Relaxed crystal structures

Nb24Al8BC16F (P-6m2), no spin, relaxed in r2SCAN:
{"group": "P-6m2", "cell": {"a": 6.285, "c": 19.095}, "sites": [["B", "1e", "2/3", "1/3", 0], ["F", "1b", 0, 0, 0.5], ["Al", "3j", 0.8604, 0.1396, 0], ["Al", "1c", "1/3", "2/3", 0], ["Nb", "2g", 0, 0, 0.119], ["Nb", "6n", 0.5029, 0.4971, 0.1095], ["C", "2i", "2/3", "1/3", 0.1776], ["C", "6n", 0.1691, 0.8309, 0.1772], ["Nb", "2h", "1/3", "2/3", 0.2457], ["Nb", "6n", 0.833, 0.167, 0.2477], ["C", "2g", 0, 0, 0.318], ["C", "6n", 0.4987, 0.5013, 0.3151], ["Nb", "2i", "2/3", "1/3", 0.378], ["Nb", "6n", 0.1695, 0.8305, 0.3785], ["Al", "1d", "1/3", "2/3", 0.5], ["Al", "3k", 0.8161, 0.1839, 0.5]]}

Nb3AlC2 (P63/mmc), relaxed in LDA:
{"group": "P6_3/mmc", "cell": {"a": 3.08, "c": 18.954}, "sites": [["Nb", "2a", 0, 0, 0], ["Nb", "4f", "1/3", "2/3", 0.1334], ["Al", "2b", 0, 0, 0.25], ["C", "4f", "1/3", "2/3", 0.5691]]}
